Relaxed structures from a DFT study of gaseous PCl2(NEt2); name: dichloro(diethylamino)phosphine

They can include metastable forms and fragments. An ion may have rearranged or come apart. Learned potentials proposed many of the starting structures.

The neutral form of PCl2(NEt2) (4 C, 2 Cl, 10 H, 1 N and 1 P atoms, singlet), relaxed in ωB97X-D3(BJ):
18
pbc="F F F"
P 1.458 0.347 1.642
Cl 0.81 2.129 2.469
Cl 0.601 -0.906 3.076
C -1.445 1.617 -0.414
C -1 0.399 0.39
N 0.45 0.2 0.348
C 1.011 -0.44 -0.847
C 0.773 -1.947 -0.907
H -2.539 1.728 -0.364
H -1.166 1.526 -1.476
H -0.982 2.53 -0.013
H -1.298 0.511 1.442
H -1.497 -0.514 0.023
H 0.587 0.058 -1.734
H 2.093 -0.232 -0.863
H -0.301 -2.19 -0.896
H 1.241 -2.448 -0.045
H 1.203 -2.368 -1.829

The cation of PCl2(NEt2) (4 C, 2 Cl, 10 H, 1 N and 1 P atoms, charge +1, doublet), relaxed in ωB97X-D3(BJ):
18
pbc="F F F"
P 1.442 1.011 1.123
Cl 0.627 1.619 2.817
Cl 2.944 -0.204 1.562
C -1.388 1.823 -0.43
C -1.115 0.527 0.327
N 0.316 0.146 0.305
C 0.76 -0.739 -0.803
C 0.511 -2.201 -0.455
H -2.47 2.018 -0.443
H -1.039 1.76 -1.471
H -0.896 2.68 0.057
H -1.435 0.596 1.376
H -1.65 -0.319 -0.128
H 0.208 -0.43 -1.703
H 1.826 -0.557 -0.998
H -0.554 -2.398 -0.262
H 1.09 -2.503 0.43
H 0.822 -2.829 -1.303

The anion of PCl2(NEt2) (4 C, 2 Cl, 10 H, 1 N and 1 P atoms, charge -1, doublet), relaxed in ωB97X-D3(BJ):
18
pbc="F F F"
P 1.345 0.458 1.981
Cl 0.633 2.831 2.069
Cl 2.224 -1.827 2.102
C -1.464 1.362 -0.459
C -1.011 0.385 0.624
N 0.424 0.14 0.626
C 1.03 -0.381 -0.59
C 0.443 -1.716 -1.043
H -2.544 1.564 -0.357
H -1.294 0.965 -1.473
H -0.919 2.311 -0.348
H -1.27 0.799 1.608
H -1.556 -0.575 0.526
H 0.947 0.368 -1.401
H 2.102 -0.513 -0.387
H -0.619 -1.627 -1.325
H 0.537 -2.453 -0.231
H 0.991 -2.091 -1.924

The neutral form of PCl(NEt2) (4 C, 1 Cl, 10 H, 1 N and 1 P atoms, doublet), relaxed in ωB97X-D3(BJ):
17
pbc="F F F"
P -0.731 1.67 1.154
Cl -2.663 1.3 0.444
C -0.691 -1.465 1.76
C -0.253 -0.936 0.401
N 0.181 0.463 0.454
C 1.189 0.861 -0.537
C 0.664 0.861 -1.97
H -0.965 -2.528 1.681
H 0.119 -1.364 2.498
H -1.57 -0.919 2.136
H 0.602 -1.526 0.03
H -1.071 -1.057 -0.332
H 2.053 0.181 -0.438
H 1.543 1.869 -0.268
H 0.337 -0.144 -2.28
H -0.195 1.543 -2.065
H 1.449 1.191 -2.669

The cation of PCl(NEt2) (4 C, 1 Cl, 10 H, 1 N and 1 P atoms, charge +1, singlet), relaxed in ωB97X-D3(BJ):
17
pbc="F F F"
P -1.151 1.883 0.639
Cl -2.868 1.201 1.333
C -0.353 -1.436 1.587
C -0.745 -0.836 0.242
N -0.348 0.592 0.16
C 1.012 0.87 -0.403
C 1.056 0.701 -1.913
H -0.62 -2.503 1.596
H 0.73 -1.357 1.765
H -0.885 -0.945 2.415
H -0.243 -1.348 -0.59
H -1.827 -0.902 0.069
H 1.703 0.189 0.117
H 1.289 1.897 -0.116
H 0.798 -0.321 -2.228
H 0.374 1.407 -2.41
H 2.078 0.907 -2.263

The anion of PCl(NEt2) (4 C, 1 Cl, 10 H, 1 N and 1 P atoms, charge -1, singlet), relaxed in ωB97X-D3(BJ):
17
pbc="F F F"
P -0.901 1.631 1.224
Cl -2.516 1.766 -0.381
C -0.547 -1.57 1.801
C -0.277 -0.938 0.441
N 0.14 0.463 0.539
C 1.124 0.845 -0.468
C 0.602 0.869 -1.908
H -0.913 -2.606 1.688
H 0.371 -1.582 2.413
H -1.302 -0.972 2.334
H 0.524 -1.507 -0.069
H -1.181 -1.028 -0.193
H 1.992 0.153 -0.404
H 1.482 1.85 -0.197
H 0.24 -0.123 -2.224
H -0.239 1.573 -1.99
H 1.402 1.175 -2.607
